Relaxed structures from a DFT study of CHF3 adsorbed on bare β-Ga2O3(010)

They can include metastable forms and reference structures, such as a clean host or a free molecule. Learned potentials proposed many of the starting structures, and made any amorphous part.

A slab (CF3Ga48HO72), relaxed in r2SCAN+rVV10 with the first 40 atoms held:
125
Lattice="11.595 0 0 -2.9132 11.8541 0 0 0 25" pbc="T T F"
O 1.456 0.069 5.014
O 7.253 0.069 5.014
O 1.499 3.641 5.036
O 7.296 3.641 5.036
O 4.134 3.983 5
O 9.931 3.983 5
O -1.263 7.878 5.001
O 4.535 7.878 5.001
O 1.372 8.219 5.035
O 7.17 8.219 5.035
O 1.415 11.791 5.014
O 7.213 11.791 5.014
Ga 1.415 1.8 5.404
Ga 7.213 1.8 5.404
Ga -0.049 4.481 5.366
Ga 5.748 4.481 5.366
Ga 2.92 7.38 5.366
Ga 8.718 7.38 5.366
Ga 1.456 10.06 5.404
Ga 7.253 10.06 5.404
Ga 4.34 0.983 6.488
Ga 10.137 0.983 6.488
Ga 3.006 4.064 6.47
Ga 8.803 4.064 6.47
Ga -0.135 7.796 6.471
Ga 5.663 7.796 6.471
Ga -1.469 10.877 6.488
Ga 4.329 10.877 6.488
O 0.099 5.854 6.574
O 5.896 5.854 6.574
O 2.772 6.006 6.574
O 8.57 6.006 6.574
O 0.068 2.008 6.723
O 5.866 2.008 6.723
O 2.818 2.07 6.684
O 8.616 2.07 6.684
O 0.053 9.79 6.684
O 5.85 9.79 6.684
O 2.803 9.852 6.723
O 8.6 9.852 6.723
O 4.293 0.011 8.099
O 7.291 0 8.089
O 10.089 0.006 8.09
O 1.561 3.875 8.124
O 7.355 3.878 8.127
O 4.186 4.074 8.056
O 9.98 4.068 8.059
O -1.316 7.792 8.053
O 4.483 7.793 8.059
O 1.31 7.985 8.125
O 7.109 7.985 8.129
O -1.419 11.847 8.098
Ga 1.33 1.901 8.247
Ga 7.121 1.906 8.243
Ga 0.006 4.913 8.191
Ga 5.804 4.925 8.196
Ga 2.864 6.943 8.191
Ga 8.661 6.94 8.192
Ga 1.544 9.959 8.243
Ga 7.345 9.955 8.247
Ga 3.003 4.027 9.546
Ga -0.133 7.83 9.54
Ga 4.321 1.011 9.624
Ga 10.122 1.012 9.604
Ga 8.795 4.021 9.55
Ga 5.664 7.843 9.552
Ga -1.448 10.846 9.62
Ga 4.349 10.851 9.604
O 0.147 1.858 9.742
O 5.942 1.857 9.736
O 8.564 2.049 9.67
O 2.769 2.054 9.67
O 0.04 5.924 9.7
O 2.833 5.936 9.701
O 5.837 5.939 9.707
O 8.627 5.928 9.7
O 0.108 9.804 9.677
O 5.9 9.807 9.671
O 2.73 9.996 9.74
O 8.525 10.002 9.744
O -1.395 7.914 11.048
O 1.513 3.867 11.106
O 4.261 3.949 11.054
O 7.315 3.869 11.103
O 10.059 3.92 11.07
O 4.402 7.947 11.083
O 1.367 7.993 11.113
O 7.161 8.005 11.122
O 4.23 0.07 11.245
O 10.022 0.078 11.226
O -1.348 11.788 11.236
O 4.43 11.774 11.23
Ga 1.336 1.877 11.332
Ga 7.113 1.873 11.322
Ga -0.01 4.942 11.3
Ga 5.792 4.951 11.304
Ga 2.885 6.902 11.305
Ga 8.673 6.903 11.3
Ga 1.543 9.98 11.313
Ga 7.364 9.994 11.338
Ga 10.178 1.458 12.425
Ga 2.927 4.134 12.38
Ga 8.713 4.133 12.389
Ga -0.062 7.706 12.362
Ga 5.756 7.725 12.393
Ga 4.279 10.391 12.425
Ga 4.38 1.411 12.496
Ga -1.501 10.473 12.5
O 2.838 2.304 12.742
O 0.022 9.533 12.749
O 0.201 1.938 12.801
O 5.988 1.99 12.776
O 8.632 2.297 12.765
O 2.874 5.863 12.783
O 8.671 5.864 12.78
O -0.002 5.984 12.778
O 5.799 5.995 12.78
O 5.827 9.561 12.778
O 2.648 9.947 12.823
O 8.481 9.926 12.814
F -0.712 11.561 14.467
F 4.249 0.455 14.566
H 0.906 10.342 14.572
C 0.529 11.28 14.974
F 0.448 11.335 16.283

A slab (CF3Ga48HO72), relaxed in r2SCAN+rVV10 with the first 40 atoms held:
125
Lattice="11.595 0 0 -2.9132 11.8541 0 0 0 25" pbc="T T F"
O 1.456 0.069 5.014
O 7.253 0.069 5.014
O 1.499 3.641 5.036
O 7.296 3.641 5.036
O 4.134 3.983 5
O 9.931 3.983 5
O -1.263 7.878 5.001
O 4.535 7.878 5.001
O 1.372 8.219 5.035
O 7.17 8.219 5.035
O 1.415 11.791 5.014
O 7.213 11.791 5.014
Ga 1.415 1.8 5.404
Ga 7.213 1.8 5.404
Ga -0.049 4.481 5.366
Ga 5.748 4.481 5.366
Ga 2.92 7.38 5.366
Ga 8.718 7.38 5.366
Ga 1.456 10.06 5.404
Ga 7.253 10.06 5.404
Ga 4.34 0.983 6.488
Ga 10.137 0.983 6.488
Ga 3.006 4.064 6.47
Ga 8.803 4.064 6.47
Ga -0.135 7.796 6.471
Ga 5.663 7.796 6.471
Ga -1.469 10.877 6.488
Ga 4.329 10.877 6.488
O 0.099 5.854 6.574
O 5.896 5.854 6.574
O 2.772 6.006 6.574
O 8.57 6.006 6.574
O 0.068 2.008 6.723
O 5.866 2.008 6.723
O 2.818 2.07 6.684
O 8.616 2.07 6.684
O 0.053 9.79 6.684
O 5.85 9.79 6.684
O 2.803 9.852 6.723
O 8.6 9.852 6.723
O 4.293 0.011 8.101
O 7.291 0.001 8.087
O 10.089 0.003 8.089
O 1.557 3.877 8.126
O 7.353 3.879 8.13
O 4.182 4.074 8.056
O 9.98 4.073 8.059
O -1.318 7.789 8.059
O 4.483 7.793 8.058
O 1.305 7.983 8.125
O 7.109 7.983 8.129
O -1.417 11.849 8.092
Ga 1.329 1.904 8.248
Ga 7.122 1.908 8.25
Ga 0.005 4.919 8.194
Ga 5.8 4.922 8.195
Ga 2.863 6.946 8.19
Ga 8.659 6.935 8.195
Ga 1.542 9.958 8.237
Ga 7.345 9.953 8.245
Ga 2.997 4.027 9.546
Ga -0.135 7.829 9.548
Ga 4.318 1.014 9.629
Ga 10.117 1.013 9.602
Ga 8.797 4.016 9.551
Ga 5.664 7.84 9.552
Ga -1.45 10.85 9.611
Ga 4.348 10.85 9.597
O 0.148 1.847 9.743
O 5.94 1.855 9.743
O 2.766 2.051 9.668
O 8.566 2.054 9.661
O 0.027 5.925 9.71
O 2.824 5.939 9.699
O 5.84 5.937 9.704
O 8.63 5.927 9.709
O 0.105 9.8 9.679
O 5.9 9.807 9.673
O 2.737 9.979 9.724
O 8.527 9.998 9.739
O 4.257 3.956 11.046
O 1.506 3.863 11.103
O 7.292 3.855 11.121
O 10.05 3.915 11.077
O -1.394 7.939 11.075
O 4.404 7.938 11.081
O 1.358 7.99 11.12
O 7.159 8.001 11.115
O 4.227 0.041 11.228
O 10.015 0.076 11.223
O -1.352 11.767 11.24
O 4.427 11.776 11.223
Ga 1.329 1.867 11.339
Ga -0.015 4.936 11.308
Ga 5.782 4.957 11.304
Ga 2.884 6.897 11.307
Ga 8.676 6.907 11.307
Ga 1.552 9.969 11.29
Ga 7.354 9.993 11.327
Ga 7.07 1.87 11.352
Ga 10.159 1.459 12.421
Ga 2.928 4.119 12.374
Ga 8.699 4.13 12.391
Ga -0.053 7.706 12.39
Ga 5.759 7.723 12.393
Ga -1.501 10.39 12.441
Ga 4.298 10.394 12.411
Ga 4.337 1.316 12.552
O 2.825 2.287 12.718
O 0.179 1.947 12.794
O 5.947 1.915 12.812
O 8.608 2.291 12.765
O 2.868 5.85 12.78
O 8.667 5.861 12.78
O -0.009 5.98 12.784
O 5.797 5.995 12.784
O 0.033 9.531 12.815
O 5.835 9.559 12.777
O 2.676 9.897 12.78
O 8.474 9.905 12.802
F 3.748 0.151 14.281
H 1.565 10.137 14.558
C 1.517 11.073 15.106
F 2.707 11.596 15.345
F 0.817 11.029 16.224

A slab (CF3Ga48HO72), relaxed in r2SCAN+rVV10 with the first 40 atoms held:
125
Lattice="11.595 0 0 -2.9132 11.8541 0 0 0 25" pbc="T T F"
O 1.456 0.069 5.014
O 7.253 0.069 5.014
O 1.499 3.641 5.036
O 7.296 3.641 5.036
O 4.134 3.983 5
O 9.931 3.983 5
O -1.263 7.878 5.001
O 4.535 7.878 5.001
O 1.372 8.219 5.035
O 7.17 8.219 5.035
O 1.415 11.791 5.014
O 7.213 11.791 5.014
Ga 1.415 1.8 5.404
Ga 7.213 1.8 5.404
Ga -0.049 4.481 5.366
Ga 5.748 4.481 5.366
Ga 2.92 7.38 5.366
Ga 8.718 7.38 5.366
Ga 1.456 10.06 5.404
Ga 7.253 10.06 5.404
Ga 4.34 0.983 6.488
Ga 10.137 0.983 6.488
Ga 3.006 4.064 6.47
Ga 8.803 4.064 6.47
Ga -0.135 7.796 6.471
Ga 5.663 7.796 6.471
Ga -1.469 10.877 6.488
Ga 4.329 10.877 6.488
O 0.099 5.854 6.574
O 5.896 5.854 6.574
O 2.772 6.006 6.574
O 8.57 6.006 6.574
O 0.068 2.008 6.723
O 5.866 2.008 6.723
O 2.818 2.07 6.684
O 8.616 2.07 6.684
O 0.053 9.79 6.684
O 5.85 9.79 6.684
O 2.803 9.852 6.723
O 8.6 9.852 6.723
O 4.29 0.013 8.097
O 7.29 0 8.09
O 10.088 0.006 8.089
O 1.561 3.875 8.125
O 7.356 3.875 8.129
O 4.187 4.068 8.053
O 9.983 4.067 8.059
O -1.315 7.786 8.056
O 4.485 7.793 8.059
O 1.309 7.984 8.124
O 7.111 7.982 8.126
O -1.422 11.849 8.099
Ga 1.326 1.901 8.243
Ga 7.121 1.905 8.247
Ga 0.007 4.916 8.191
Ga 5.805 4.919 8.192
Ga 2.864 6.946 8.191
Ga 8.662 6.935 8.196
Ga 1.541 9.959 8.246
Ga 7.344 9.954 8.243
Ga 3.003 4.029 9.539
Ga -0.132 7.833 9.546
Ga 4.319 1.014 9.62
Ga 10.116 1.009 9.604
Ga 8.802 4.016 9.552
Ga 5.67 7.838 9.551
Ga -1.451 10.849 9.624
Ga 4.343 10.848 9.604
O 0.141 1.863 9.74
O 5.941 1.858 9.744
O 2.763 2.056 9.676
O 8.565 2.053 9.67
O 0.037 5.923 9.701
O 2.831 5.936 9.7
O 5.839 5.932 9.7
O 8.628 5.921 9.706
O 0.101 9.806 9.67
O 5.901 9.81 9.67
O 2.723 10.001 9.741
O 8.523 10.002 9.736
O 4.265 3.946 11.047
O 1.503 3.866 11.113
O 7.304 3.854 11.122
O 10.063 3.913 11.082
O -1.392 7.912 11.054
O 4.406 7.94 11.07
O 1.357 7.993 11.106
O 7.15 7.991 11.103
O 4.218 0.072 11.235
O 10.035 0.086 11.23
O -1.359 11.79 11.245
O 4.443 11.781 11.225
Ga 1.327 1.88 11.313
Ga 7.101 1.866 11.338
Ga -0.015 4.957 11.305
Ga 5.792 4.957 11.3
Ga 2.88 6.917 11.3
Ga 8.674 6.909 11.304
Ga 1.534 9.983 11.331
Ga 7.353 9.987 11.322
Ga 10.186 1.468 12.425
Ga 8.709 4.134 12.393
Ga 2.932 4.153 12.361
Ga -0.057 7.725 12.38
Ga 5.752 7.727 12.389
Ga 4.287 10.4 12.424
Ga 4.371 1.386 12.5
Ga -1.51 10.45 12.497
O 2.849 2.326 12.748
O 0.032 9.556 12.741
O 0.222 1.913 12.823
O 5.984 1.933 12.813
O 8.638 2.298 12.777
O 2.872 5.875 12.777
O 8.666 5.864 12.78
O -0.005 5.997 12.783
O 5.794 5.996 12.78
O 5.833 9.562 12.765
O 2.669 9.921 12.8
O 8.477 9.871 12.777
F 3.591 0.293 14.458
H 1.974 1.513 14.573
F -1.371 11.4 14.571
C 2.353 0.575 14.974
F 2.443 0.522 16.282
